Relaxed point defects in Zn2SnSiN4 (Pmn21)

Each is one defect in a periodic cell, named by the atoms that it adds and removes. Nearby atoms may have rearranged, and its site needn't be the most stable one. Unless it was free, the lattice is the bulk crystal's, which may come from another functional.

Li in place of one Zn atom (LiN32Si8Sn8Zn15, charge +1), loosely relaxed in r2SCAN:
64
Lattice="6.3482 5.6235 -5.2562 6.3482 -5.6235 -5.2562 -6.3482 5.6235 -5.2562" pbc="T T T"
N 6.328 3.808 -14.011
N 4.611 6.631 -13.73
Zn 4.736 4.685 -13.139
Si 3.184 7.486 -13.129
N 2.34 2.085 -11.466
N 9.585 1.812 -11.377
N 3.21 7.463 -11.395
N 6.299 2.097 -11.064
N 4.925 4.592 -11.103
N 1.507 4.837 -11.081
Zn 7.934 0.928 -10.513
Sn 3.151 3.746 -10.47
Si 6.35 3.762 -10.484
Si 0.184 3.882 -10.542
Zn 4.78 6.551 -10.541
Zn 1.606 6.681 -10.461
Si 0.009 9.388 -10.499
Li 1.53 0.695 -10.371
Zn 4.971 0.811 -10.383
Zn 10.928 0.751 -10.428
N 6.361 -1.807 -8.792
N 0.032 3.808 -8.812
N 6.343 3.789 -8.752
N 9.483 -2.094 -8.481
N 4.613 0.985 -8.456
N 8.104 1.04 -8.48
N 4.586 6.61 -8.472
N 3.189 -2.127 -8.44
N 1.76 0.964 -8.428
N 3.175 3.487 -8.421
N 1.725 6.653 -8.421
N -1.872 6.66 -8.309
Zn 4.765 -0.955 -7.887
Zn 1.597 -0.948 -7.892
Zn 7.945 -0.882 -7.888
Si 3.165 1.804 -7.884
Sn 0.041 1.949 -7.93
Zn -1.588 4.692 -7.895
Zn 1.602 4.71 -7.879
Zn 4.761 4.68 -7.885
Si 3.174 7.469 -7.873
Sn -0.055 7.589 -7.877
Sn 6.355 1.96 -7.83
N 3.201 1.767 -6.133
N 7.108 -3.354 -6.034
N 1.434 -1.071 -5.852
N 5.008 -1.093 -5.868
N -0.003 2.124 -5.857
N -4.932 4.537 -5.869
N -1.42 4.623 -5.86
N 1.433 4.624 -5.856
N 4.925 4.589 -5.856
N 6.292 2.086 -5.761
Zn 1.558 0.881 -5.354
Sn 3.164 3.622 -5.289
Sn -3.181 3.687 -5.256
Si 0.01 3.775 -5.276
Sn 3.21 -1.956 -5.242
Zn 4.753 0.878 -5.207
N 1.687 0.955 -3.348
N 3.197 -2.106 -3.188
Sn 0 1.935 -2.725
Si 2.971 1.885 -2.671
Zn 1.591 -0.931 -2.614

Li in place of one Zn atom (LiN80Si20Sn20Zn39, charge -1), relaxed in r2SCAN:
160
Lattice="-12.6963 0 0 -6.3482 -5.6235 10.5124 -6.3482 11.247 5.2562" pbc="T T T"
N -10.935 0.996 2.05
N -8.092 0.998 2.046
N -4.597 0.998 2.041
N -1.749 1.001 2.039
N -9.524 3.499 2.074
N -3.177 3.503 2.068
Zn -14.287 -0.925 2.621
Zn -11.099 -0.908 2.604
Zn -7.947 -0.928 2.625
Zn -4.75 -0.929 2.627
Si -9.535 1.825 2.634
Si -3.169 1.837 2.631
Sn -12.668 1.942 2.587
Sn -6.348 1.952 2.626
Zn -14.292 4.693 2.626
Zn -11.102 4.69 2.618
Zn -7.953 4.691 2.618
Zn -4.753 4.697 2.626
N -15.871 1.818 4.376
N -9.507 1.819 4.387
N -15.867 7.448 4.378
N -9.528 7.442 4.375
N -14.119 -1.002 4.664
N -11.272 -1.004 4.668
N -7.772 -1.001 4.67
N -4.925 -1.001 4.666
N -12.699 2.125 4.677
N -6.343 2.122 4.696
N -14.123 4.628 4.668
N -11.274 4.625 4.665
N -7.773 4.622 4.665
N -4.924 4.627 4.668
N -12.696 7.744 4.696
N -6.37 7.728 4.702
Zn -14.265 0.931 5.243
Zn -11.121 0.933 5.237
Sn -15.869 -1.953 5.254
Sn -9.524 -1.952 5.255
Si -12.695 -1.839 5.262
Si -6.348 -1.84 5.267
Zn -7.921 0.928 5.258
Zn -4.768 0.927 5.253
Sn -15.871 3.672 5.253
Sn -9.522 3.671 5.252
Si -12.698 3.781 5.252
Si -6.348 3.786 5.26
Zn -7.935 6.547 5.255
Zn -17.466 6.563 5.251
Zn -14.281 6.56 5.255
Zn -11.121 6.552 5.253
Sn -15.893 9.32 5.254
Sn -9.518 9.297 5.256
Si -12.699 9.411 5.261
Si -6.334 9.409 5.253
N -12.698 -1.82 7.007
N -6.347 -1.824 7.006
N -12.698 3.802 6.999
N -6.347 3.805 7.004
N -19.047 9.423 7.002
N -12.694 9.429 7.004
N -15.87 -2.12 7.314
N -9.522 -2.12 7.324
N -17.294 1 7.294
N -14.446 0.997 7.291
N -10.946 0.999 7.289
N -8.097 1 7.3
N -15.87 3.502 7.322
N -9.524 3.503 7.321
N -17.292 6.621 7.295
N -14.443 6.62 7.296
N -10.948 6.621 7.293
N -8.099 6.619 7.296
N -15.867 9.123 7.326
N -9.522 9.123 7.324
Si -15.865 -3.787 7.902
Si -9.516 -3.786 7.891
Sn -12.698 -3.674 7.893
Sn -6.327 -3.672 7.928
Zn -17.447 -0.934 7.886
Zn -14.299 -0.936 7.892
Zn -11.101 -0.931 7.883
Zn -7.939 -0.935 7.887
Si -15.869 1.837 7.886
Si -9.524 1.839 7.887
Sn -12.696 1.949 7.879
Sn -6.347 1.952 7.886
Zn -17.447 4.695 7.882
Zn -14.291 4.694 7.881
Zn -11.102 4.693 7.879
Zn -7.946 4.693 7.881
Si -15.868 7.463 7.888
Si -9.523 7.459 7.888
Sn -19.043 7.577 7.881
Sn -12.696 7.576 7.883
N -15.853 -3.807 9.617
N -9.522 -3.807 9.633
N -15.87 1.821 9.63
N -9.529 1.826 9.63
N -15.866 7.439 9.633
N -9.524 7.44 9.629
N -17.625 -0.991 9.921
N -14.133 -1.005 9.931
N -11.276 -0.997 9.923
N -7.786 -0.972 9.928
N -12.702 2.121 9.947
N -20.47 4.623 9.921
N -17.62 4.626 9.923
N -14.122 4.627 9.922
N -11.277 4.626 9.918
N -19.044 7.743 9.949
N -12.695 7.746 9.946
N -19.06 -3.477 9.966
N -12.692 -3.504 9.96
N -19.044 2.124 9.953
Li -17.462 -4.697 10.496
Zn -14.306 -4.692 10.511
Zn -11.115 -4.693 10.513
Zn -7.891 -4.687 10.506
Sn -15.895 -1.992 10.51
Sn -9.522 -1.951 10.509
Si -19.055 -1.834 10.51
Si -12.703 -1.836 10.517
Zn -17.465 0.924 10.511
Zn -14.279 0.918 10.512
Zn -11.122 0.93 10.513
Zn -7.934 0.941 10.516
Sn -15.869 3.673 10.513
Sn -9.527 3.677 10.516
Si -19.045 3.788 10.517
Si -12.698 3.786 10.516
Zn -20.623 6.554 10.509
Zn -17.465 6.557 10.513
Zn -14.267 6.558 10.523
Zn -11.121 6.556 10.52
N -19.053 -1.805 12.259
N -12.695 -1.816 12.262
N -19.044 3.808 12.26
N -12.696 3.805 12.257
N -20.788 6.622 12.539
N -10.941 6.625 12.543
N -20.793 1.004 12.555
N -17.295 1.003 12.551
N -14.446 1.002 12.552
N -10.946 1.004 12.552
N -22.219 3.505 12.578
N -15.87 3.504 12.58
N -17.292 6.624 12.551
N -14.436 6.629 12.556
Si -15.871 1.838 13.146
Sn -19.044 1.954 13.142
Sn -12.697 1.956 13.147
Zn -20.644 4.7 13.144
Zn -17.447 4.698 13.142
Zn -14.288 4.702 13.142
Si -22.218 1.842 13.15
Zn -11.104 4.708 13.169
N -23.978 4.596 15.167
N -20.469 4.621 15.181
N -17.62 4.623 15.18
N -14.122 4.62 15.178

Al in place of one Sn atom (AlN32Si8Sn7Zn16, charge +1), loosely relaxed in r2SCAN:
64
Lattice="6.3482 5.6235 -5.2562 6.3482 -5.6235 -5.2562 -6.3482 5.6235 -5.2562" pbc="T T T"
N 6.341 3.786 -14.013
N 4.619 6.67 -13.672
Zn 4.754 4.728 -13.154
Si 3.162 7.44 -13.112
N 3.167 1.827 -11.411
N 9.52 1.79 -11.375
N 3.131 7.429 -11.37
N 6.34 2.119 -11.059
N 1.465 4.583 -11.112
N 4.974 4.634 -11.124
Zn 1.533 0.947 -10.553
Zn 4.737 0.936 -10.499
Zn 7.915 0.915 -10.502
Zn 11.146 0.934 -10.457
Si 0.129 3.615 -10.547
Sn 3.241 3.692 -10.53
Si 6.37 3.789 -10.505
Zn 1.539 6.524 -10.52
Zn 4.753 6.549 -10.533
Si -0.001 9.403 -10.506
N 6.33 -1.785 -8.799
N 0.534 3.19 -8.812
N 6.399 3.806 -8.766
N 1.435 1.755 -8.641
N 9.532 -2.11 -8.458
N 4.451 1.007 -8.474
N 8.067 1.01 -8.465
N 3.327 3.65 -8.457
N -1.765 6.616 -8.496
N 1.724 6.6 -8.467
N 4.582 6.634 -8.508
N 3.192 -2.132 -8.408
Zn 7.938 -0.928 -7.9
Sn 6.291 1.949 -7.902
Si 3.113 2.037 -7.905
Zn 1.645 4.657 -7.888
Zn 4.849 4.762 -7.854
Si 3.172 7.422 -7.86
Sn -0.027 7.537 -7.868
Zn 1.56 -1.203 -7.794
Zn 4.769 -0.915 -7.837
Zn -1.82 4.784 -7.778
Al -0.226 1.879 -7.718
N 3.146 1.84 -6.18
N 6.328 -3.579 -5.961
N -0.056 2.128 -5.893
N 1.416 4.62 -5.866
N 1.469 -1 -5.846
N 6.324 2.121 -5.831
N -4.908 4.63 -5.804
N -1.444 4.631 -5.847
N 4.937 4.635 -5.82
N 5.028 -1.062 -5.683
Zn 4.753 0.922 -5.288
Zn 1.538 0.966 -5.326
Sn 3.174 3.692 -5.263
Si -0.009 3.77 -5.295
Sn 3.22 -1.986 -5.235
Sn -3.177 3.644 -5.225
N 1.753 1.003 -3.27
N 3.2 -2.129 -3.171
Sn -0.013 1.955 -2.736
Zn 1.596 -0.91 -2.615
Si 3.152 1.857 -2.641

Al in place of one Sn atom (AlN80Si20Sn19Zn40, charge -1), relaxed in r2SCAN:
160
Lattice="-12.6963 0 0 -6.3482 -5.6235 10.5124 -6.3482 11.247 5.2562" pbc="T T T"
N -12.698 3.666 1.78
N -8.125 1 2.039
N -4.572 0.998 2.04
N -14.335 1.084 2.098
N -11.059 1.082 2.099
N -9.516 3.506 2.074
N -3.185 3.506 2.074
Zn -14.265 -0.855 2.621
Zn -11.13 -0.858 2.623
Zn -7.956 -0.922 2.626
Zn -4.741 -0.926 2.628
Si -9.58 1.834 2.634
Si -3.118 1.834 2.634
Sn -6.348 1.937 2.621
Al -12.697 1.971 2.625
Zn -14.248 4.632 2.616
Zn -11.148 4.634 2.616
Zn -7.949 4.682 2.627
Zn -4.753 4.682 2.627
N -15.878 1.816 4.382
N -9.516 1.816 4.383
N -15.875 7.448 4.375
N -9.52 7.448 4.375
N -12.698 2.147 4.543
N -14.118 -1.001 4.672
N -11.275 -1.001 4.673
N -7.771 -1.001 4.667
N -4.925 -1.002 4.667
N -6.349 2.121 4.692
N -14.125 4.634 4.664
N -11.271 4.634 4.664
N -7.772 4.627 4.669
N -4.928 4.627 4.669
N -12.698 7.747 4.695
N -6.351 7.753 4.689
Zn -14.221 0.964 5.194
Zn -11.174 0.965 5.192
Sn -15.866 3.671 5.244
Sn -9.529 3.671 5.245
Si -12.698 3.753 5.209
Zn -14.277 6.551 5.249
Zn -11.121 6.551 5.246
Sn -15.866 -1.945 5.258
Sn -9.525 -1.944 5.259
Si -12.697 -1.836 5.264
Si -6.348 -1.84 5.263
Zn -7.931 0.93 5.254
Zn -4.766 0.93 5.252
Si -6.349 3.784 5.259
Zn -17.472 6.556 5.251
Zn -7.926 6.555 5.255
Sn -15.876 9.302 5.261
Sn -9.516 9.301 5.261
Si -12.696 9.412 5.257
Si -6.348 9.419 5.26
N -12.698 -1.826 7.009
N -6.347 -1.823 7.003
N -12.696 3.789 6.972
N -6.347 3.801 7.005
N -19.045 9.434 7
N -12.697 9.439 7.002
N -15.873 -2.126 7.326
N -9.519 -2.124 7.327
N -17.295 0.99 7.298
N -14.442 0.996 7.274
N -10.95 0.995 7.273
N -8.096 0.99 7.299
N -15.872 3.499 7.319
N -9.521 3.498 7.319
N -17.297 6.627 7.294
N -14.447 6.631 7.293
N -10.945 6.631 7.291
N -8.095 6.625 7.296
N -15.888 9.139 7.328
N -9.505 9.137 7.328
Si -15.874 -3.791 7.893
Si -9.517 -3.79 7.893
Sn -12.696 -3.677 7.89
Sn -6.347 -3.679 7.883
Zn -17.452 -0.94 7.9
Zn -14.296 -0.93 7.878
Zn -11.101 -0.931 7.879
Zn -7.935 -0.94 7.901
Si -15.865 1.831 7.878
Si -9.526 1.83 7.878
Sn -12.696 1.947 7.871
Sn -6.347 1.947 7.882
Zn -17.444 4.694 7.874
Zn -14.284 4.689 7.859
Zn -11.107 4.689 7.859
Zn -7.946 4.692 7.875
Si -15.875 7.471 7.888
Si -9.518 7.47 7.888
Sn -19.044 7.588 7.884
Sn -12.696 7.584 7.878
N -15.884 -3.813 9.636
N -9.509 -3.813 9.636
N -15.869 1.81 9.626
N -9.522 1.809 9.626
N -15.871 7.447 9.631
N -9.521 7.445 9.631
N -19.045 -3.51 9.93
N -17.628 -1.014 9.942
N -14.122 -1.006 9.92
N -11.273 -1.006 9.921
N -7.766 -1.013 9.943
N -12.697 2.12 9.944
N -20.468 4.62 9.92
N -17.619 4.621 9.92
N -14.12 4.622 9.91
N -11.271 4.622 9.91
N -12.697 7.744 9.945
N -12.696 -3.512 9.957
N -19.043 2.116 9.951
N -19.046 7.743 9.953
Zn -14.288 -4.694 10.516
Zn -11.104 -4.695 10.516
Sn -15.874 -1.96 10.522
Sn -9.52 -1.959 10.522
Si -12.697 -1.844 10.517
Zn -17.466 0.913 10.515
Zn -14.271 0.921 10.509
Zn -11.122 0.922 10.505
Zn -7.924 0.914 10.518
Sn -15.867 3.664 10.504
Sn -9.523 3.664 10.504
Si -19.043 3.781 10.515
Si -12.695 3.785 10.509
Zn -20.623 6.552 10.509
Zn -17.466 6.555 10.508
Zn -14.276 6.553 10.503
Zn -11.118 6.554 10.502
Zn -17.495 -4.673 10.586
Zn -7.897 -4.673 10.586
Si -19.045 -1.873 10.567
N -12.698 -1.827 12.259
N -19.041 3.799 12.259
N -12.693 3.806 12.254
N -10.947 0.995 12.55
N -14.448 6.619 12.54
N -10.943 6.618 12.539
N -20.789 0.98 12.559
N -17.299 0.98 12.557
N -14.445 0.995 12.552
N -22.216 3.494 12.572
N -15.867 3.494 12.572
N -20.793 6.618 12.553
N -17.294 6.62 12.552
Si -22.213 1.828 13.144
Si -15.875 1.828 13.144
Sn -19.044 1.941 13.139
Sn -12.696 1.952 13.135
Zn -20.638 4.687 13.136
Zn -17.442 4.688 13.135
Zn -14.29 4.697 13.142
Zn -11.094 4.696 13.141
N -23.968 4.637 15.182
N -20.471 4.623 15.176
N -17.618 4.622 15.175
N -14.121 4.637 15.182

Ga in place of one Si atom (GaN32Si7Sn8Zn16, charge -1), loosely relaxed in r2SCAN:
64
Lattice="6.3482 5.6235 -5.2562 6.3482 -5.6235 -5.2562 -6.3482 5.6235 -5.2562" pbc="T T T"
N 6.348 3.806 -14.025
N 4.594 6.619 -13.727
Zn 4.751 4.692 -13.142
N 3.18 1.816 -11.396
N 9.516 1.816 -11.397
N 3.191 7.456 -11.404
N 1.555 4.707 -11.162
N 6.349 2.123 -11.077
N 4.941 4.619 -11.107
Zn 1.582 0.914 -10.518
Zn 4.768 0.937 -10.514
Zn 7.929 0.937 -10.515
Zn 11.114 0.914 -10.518
Sn 3.186 3.681 -10.523
Si 6.35 3.786 -10.512
Zn 4.765 6.545 -10.52
Zn 1.598 6.565 -10.512
Si 0 9.402 -10.511
N 6.348 -1.825 -8.751
N 6.349 3.804 -8.767
N 0 3.833 -8.608
N 3.163 -2.133 -8.458
N 9.534 -2.133 -8.457
N 1.754 0.996 -8.471
N 4.6 1.015 -8.484
N 8.097 1.014 -8.485
N 3.181 3.5 -8.453
N -1.747 6.625 -8.466
N 1.747 6.625 -8.468
N 4.584 6.614 -8.489
Zn 1.597 -0.931 -7.886
Zn 4.735 -0.926 -7.897
Zn 7.961 -0.927 -7.897
Si 3.174 1.843 -7.884
Si 9.522 1.844 -7.886
Sn 0 1.956 -7.866
Sn 6.35 1.95 -7.88
Zn -1.609 4.695 -7.863
Zn 1.609 4.695 -7.863
Zn 4.751 4.692 -7.888
Si -3.172 7.458 -7.88
Si 3.172 7.457 -7.881
Sn 0.001 7.572 -7.89
N 3.157 1.833 -6.146
N 6.348 -3.653 -5.852
N 1.41 -1.004 -5.851
N 4.791 -0.915 -5.906
N -4.921 4.603 -5.851
N 4.921 4.602 -5.851
N 0 2.113 -5.788
N 6.348 2.118 -5.815
N -1.429 4.629 -5.813
N 1.429 4.629 -5.813
Sn 3.164 -1.945 -5.267
Ga 6.346 -1.82 -5.254
Zn 1.584 0.922 -5.263
Zn 4.751 0.943 -5.255
Sn -3.175 3.669 -5.259
Sn 3.175 3.669 -5.259
Si 0 3.783 -5.239
N 3.167 -2.122 -3.197
N 1.765 0.991 -3.233
Zn 1.598 -0.932 -2.631
Sn 0 1.93 -2.632

Ga in place of one Si atom (GaN32Si7Sn8Zn16, charge +1), relaxed in r2SCAN:
64
Lattice="6.3482 5.6235 -5.2562 6.3482 -5.6235 -5.2562 -6.3482 5.6235 -5.2562" pbc="T T T"
N 6.348 3.813 -14.035
N 4.602 6.618 -13.744
Zn 4.751 4.694 -13.157
N 3.165 1.804 -11.401
N 9.531 1.804 -11.401
N 3.194 7.447 -11.411
N 1.555 4.713 -11.172
N 6.348 2.119 -11.089
N 4.937 4.618 -11.121
Zn 1.575 0.896 -10.527
Zn 4.771 0.931 -10.524
Zn 7.925 0.93 -10.524
Zn 11.12 0.896 -10.527
Sn 3.188 3.68 -10.54
Si 6.348 3.784 -10.522
Zn 4.768 6.539 -10.53
Zn 1.598 6.569 -10.524
N 6.348 -1.807 -8.76
N 6.348 3.813 -8.772
N 0 3.838 -8.615
N 3.167 -2.131 -8.462
N 9.529 -2.131 -8.462
N 1.747 0.994 -8.488
N 4.599 1.018 -8.497
N 8.097 1.017 -8.497
N 3.167 3.502 -8.467
N -1.746 6.627 -8.478
N 1.746 6.627 -8.478
N 4.589 6.613 -8.501
Zn 1.597 -0.93 -7.901
Zn 4.733 -0.92 -7.908
Zn 7.963 -0.921 -7.908
Si 3.168 1.834 -7.898
Si 9.528 1.834 -7.898
Sn 0 1.945 -7.874
Sn 6.348 1.949 -7.893
Zn -1.615 4.713 -7.87
Zn 1.615 4.712 -7.87
Zn 4.746 4.696 -7.9
Si 3.178 7.454 -7.896
Sn 0 7.578 -7.904
N 3.153 1.824 -6.155
N 6.348 -3.644 -5.87
N 1.411 -1.005 -5.865
N 4.792 -0.91 -5.916
N -4.917 4.599 -5.865
N 4.916 4.599 -5.865
N 0 2.115 -5.798
N 6.348 2.113 -5.822
N -1.429 4.63 -5.831
N 1.429 4.63 -5.83
Sn 3.16 -1.944 -5.284
Ga 6.347 -1.818 -5.264
Zn 1.579 0.915 -5.274
Zn 4.75 0.946 -5.268
Sn -3.17 3.668 -5.269
Sn 3.17 3.668 -5.27
Si 0 3.79 -5.253
Si 6.348 3.78 -5.269
N 3.182 -2.122 -3.211
N 1.759 0.989 -3.245
Sn 0 1.93 -2.663
Zn 1.603 -0.927 -2.644
Si 3.17 1.831 -2.64

Ga in place of one Si atom (GaN32Si7Sn8Zn16, atomic moments summing to 0.8 μB), relaxed in r2SCAN:
64
Lattice="6.3482 5.6235 -5.2562 6.3482 -5.6235 -5.2562 -6.3482 5.6235 -5.2562" pbc="T T T"
N 6.348 3.809 -14.025
N 4.599 6.619 -13.733
Zn 4.753 4.692 -13.144
Si 3.179 7.462 -13.141
N 3.169 1.811 -11.393
N 9.527 1.811 -11.393
N 3.192 7.453 -11.402
N 1.555 4.709 -11.159
N 6.348 2.12 -11.078
N 4.94 4.619 -11.108
Zn 1.579 0.901 -10.518
Zn 4.769 0.934 -10.513
Zn 7.928 0.934 -10.513
Zn 11.118 0.901 -10.518
Sn 3.19 3.684 -10.526
Ga -0.001 3.806 -10.509
Si 6.349 3.785 -10.509
Zn 4.765 6.543 -10.52
Zn 1.599 6.568 -10.512
Si 0 9.401 -10.511
N 6.349 3.806 -8.762
N 6.348 -1.815 -8.746
N 0 3.831 -8.603
N 3.164 -2.131 -8.453
N 9.532 -2.131 -8.453
N 1.75 0.996 -8.477
N 4.598 1.019 -8.486
N 8.099 1.018 -8.487
N 3.172 3.503 -8.454
N -1.746 6.624 -8.465
N 1.747 6.624 -8.465
N 4.585 6.612 -8.489
Zn 1.595 -0.931 -7.888
Zn 4.734 -0.922 -7.897
Zn 7.963 -0.922 -7.897
Si 3.17 1.839 -7.885
Sn 0 1.944 -7.858
Sn 6.349 1.948 -7.88
Zn -1.611 4.704 -7.857
Zn 1.612 4.704 -7.857
Zn 4.75 4.694 -7.887
Si 3.175 7.458 -7.886
Sn 0 7.578 -7.893
N 3.156 1.83 -6.145
N 6.348 -3.648 -5.86
N 1.409 -1.005 -5.852
N 4.792 -0.914 -5.903
N -4.919 4.6 -5.853
N 4.919 4.6 -5.853
N 0 2.115 -5.785
N 6.348 2.114 -5.812
N -1.428 4.631 -5.816
N 1.428 4.631 -5.816
Sn 3.158 -1.94 -5.27
Zn 1.583 0.919 -5.264
Zn 4.75 0.945 -5.255
Sn -3.171 3.667 -5.255
Sn 3.171 3.667 -5.255
Si 0 3.786 -5.235
N 3.177 -2.121 -3.198
N 1.763 0.988 -3.233
Sn 0 1.929 -2.651
Zn 1.599 -0.93 -2.631
Si 3.173 1.834 -2.63

Ti in place of one Sn atom (N32Si8Sn7TiZn16), relaxed in r2SCAN:
64
Lattice="6.3482 5.6235 -5.2562 6.3482 -5.6235 -5.2562 -6.3482 5.6235 -5.2562" pbc="T T T"
N 6.351 3.801 -14.025
N 4.664 6.683 -13.69
Zn 4.776 4.723 -13.147
Si 3.19 7.467 -13.134
N 3.166 1.811 -11.396
N 9.534 1.81 -11.394
N 3.166 7.445 -11.39
N 6.35 2.122 -11.073
N 1.421 4.614 -11.087
N 4.928 4.623 -11.106
Zn 4.793 6.569 -10.567
Zn 1.565 0.938 -10.488
Zn 4.765 0.93 -10.514
Zn 7.934 0.929 -10.514
Zn 11.136 0.938 -10.487
Sn 3.181 3.668 -10.52
Si 0.002 3.761 -10.501
Si 6.35 3.786 -10.509
Zn 1.579 6.55 -10.514
Si 0.003 9.41 -10.512
N 6.35 -1.832 -8.793
N 6.351 3.806 -8.766
N 0.002 3.69 -8.747
N 4.589 0.994 -8.471
N 8.112 0.993 -8.471
N 3.188 3.505 -8.452
N -1.743 6.604 -8.469
N 1.748 6.604 -8.469
N 4.604 6.634 -8.506
N 3.158 -2.119 -8.441
N 9.542 -2.118 -8.441
N 1.69 1.059 -8.435
Zn 1.576 -0.9 -7.891
Zn 4.758 -0.939 -7.888
Zn 7.941 -0.939 -7.887
Si 3.162 1.845 -7.878
Sn 6.35 1.949 -7.892
Ti 0.003 1.952 -7.912
Zn -1.587 4.658 -7.886
Zn 1.591 4.658 -7.886
Zn 4.757 4.705 -7.891
Si -3.171 7.456 -7.886
Si 3.175 7.455 -7.884
Sn 0.002 7.572 -7.886
N 3.187 1.821 -6.134
N 0.002 2.159 -5.973
N 6.35 -3.51 -5.838
N 1.424 -1 -5.849
N 4.932 -1.01 -5.831
N 6.35 2.125 -5.824
N -4.923 4.633 -5.843
N -1.43 4.628 -5.848
N 1.433 4.628 -5.848
N 4.927 4.633 -5.842
Sn 3.171 -1.955 -5.265
Zn 1.56 0.946 -5.311
Zn 4.774 0.926 -5.258
Sn -3.178 3.676 -5.254
Sn 3.181 3.675 -5.255
Si 0.002 3.786 -5.287
N 1.749 1.01 -3.25
N 3.165 -2.119 -3.196
Zn 1.596 -0.919 -2.635
Sn 0.002 1.949 -2.641

Ti in place of one Sn atom (N32Si8Sn7TiZn16, charge +2), loosely relaxed in r2SCAN:
64
Lattice="6.3482 5.6235 -5.2562 6.3482 -5.6235 -5.2562 -6.3482 5.6235 -5.2562" pbc="T T T"
N 6.347 3.791 -14.013
N 4.547 6.631 -13.708
Zn 4.744 4.682 -13.163
N 3.172 1.832 -11.413
N 9.513 1.791 -11.376
N 3.133 7.425 -11.373
N 6.337 2.125 -11.064
N 1.47 4.585 -11.098
N 4.982 4.643 -11.136
Zn 1.541 0.935 -10.609
Si 0.132 3.612 -10.576
Zn 4.74 0.943 -10.499
Zn 7.908 0.925 -10.5
Zn 11.138 0.929 -10.501
Sn 3.249 3.695 -10.532
Si 6.374 3.79 -10.507
Zn 1.53 6.526 -10.517
Zn 4.718 6.528 -10.509
Si 0.001 9.403 -10.508
N 6.328 -1.762 -8.773
N 0.612 3.114 -8.836
N 6.401 3.812 -8.77
N 1.457 1.815 -8.696
N 9.518 -2.104 -8.459
N 4.452 1.01 -8.477
N 8.034 1.012 -8.464
N 3.336 3.667 -8.457
N -1.771 6.623 -8.499
N 1.72 6.602 -8.469
N 4.583 6.636 -8.507
N 3.198 -2.134 -8.406
Zn 7.938 -0.918 -7.885
Si 9.459 1.816 -7.854
Sn 6.277 1.96 -7.899
Si 3.147 2.054 -7.903
Zn 1.671 4.675 -7.875
Zn 4.863 4.769 -7.851
Si 3.169 7.422 -7.862
Sn -0.031 7.533 -7.869
Zn 1.57 -1.23 -7.789
Zn 4.76 -0.904 -7.826
Zn -1.851 4.81 -7.761
Ti -0.229 1.805 -7.689
N 3.142 1.846 -6.185
N 6.326 -3.585 -5.971
N 1.417 4.625 -5.864
N 1.474 -0.998 -5.849
N -0.052 2.139 -5.826
N 6.322 2.121 -5.829
N -4.905 4.622 -5.811
N -1.445 4.628 -5.841
N 4.938 4.632 -5.821
N 5.033 -1.063 -5.671
Zn 1.581 0.943 -5.301
Zn 4.758 0.923 -5.285
Sn 3.175 3.697 -5.262
Si -0.005 3.816 -5.256
Sn 3.226 -1.989 -5.234
Sn -3.18 3.64 -5.219
N 1.751 1.008 -3.267
N 3.213 -2.138 -3.17
Sn -0.016 1.964 -2.746
Zn 1.592 -0.91 -2.618
Si 3.151 1.865 -2.642

Ti in place of one Sn atom (N32Si8Sn7TiZn16, charge +1, atomic moments summing to 0.7 μB), loosely relaxed in r2SCAN:
64
Lattice="6.3482 5.6235 -5.2562 6.3482 -5.6235 -5.2562 -6.3482 5.6235 -5.2562" pbc="T T T"
N 6.33 3.756 -14.021
N 4.545 6.624 -13.716
Zn 4.749 4.682 -13.161
N 3.18 1.834 -11.42
N 9.515 1.783 -11.376
N 3.128 7.429 -11.369
N 6.335 2.116 -11.053
N 1.469 4.584 -11.106
N 4.98 4.636 -11.126
Zn 1.542 0.935 -10.613
Si 0.136 3.606 -10.553
Zn 4.737 0.935 -10.501
Zn 7.911 0.921 -10.495
Zn 11.141 0.931 -10.49
Sn 3.243 3.694 -10.522
Si 6.375 3.783 -10.495
Zn 1.532 6.523 -10.517
Zn 4.729 6.538 -10.519
N 6.318 -1.752 -8.776
N 1.515 1.862 -8.767
N 0.618 3.131 -8.843
N 6.389 3.809 -8.757
N 9.517 -2.114 -8.468
N 4.452 1.016 -8.48
N 8.042 1.014 -8.459
N -1.762 6.607 -8.492
N 1.723 6.6 -8.467
N 4.573 6.668 -8.51
N 3.138 -2.099 -8.386
N 3.355 3.692 -8.445
Zn 7.938 -0.919 -7.889
Si 9.482 1.821 -7.855
Sn 6.28 1.953 -7.9
Si 3.146 2.069 -7.918
Zn 1.646 4.662 -7.885
Si 3.152 7.449 -7.859
Sn -0.019 7.538 -7.861
Zn 1.492 -1.037 -7.798
Zn 4.737 -0.907 -7.826
Zn -1.821 4.773 -7.768
Zn 4.867 4.797 -7.849
Ti -0.128 1.638 -7.684
N 3.147 1.849 -6.193
N 6.326 -3.584 -5.978
N 1.409 4.626 -5.864
N 1.481 -1.025 -5.807
N -0.038 2.131 -5.811
N 6.318 2.112 -5.834
N -4.915 4.617 -5.81
N -1.453 4.624 -5.836
N 4.936 4.632 -5.823
N 5.031 -1.07 -5.674
Zn 1.577 0.933 -5.313
Zn 4.753 0.915 -5.281
Sn 3.169 3.699 -5.27
Si -0.012 3.799 -5.266
Sn 3.225 -1.999 -5.231
Sn -3.188 3.642 -5.204
Si 6.339 3.769 -5.25
N 1.753 1.004 -3.264
N 3.201 -2.134 -3.167
Sn -0.011 1.974 -2.751
Zn 1.596 -0.917 -2.62
Si 3.159 1.855 -2.646
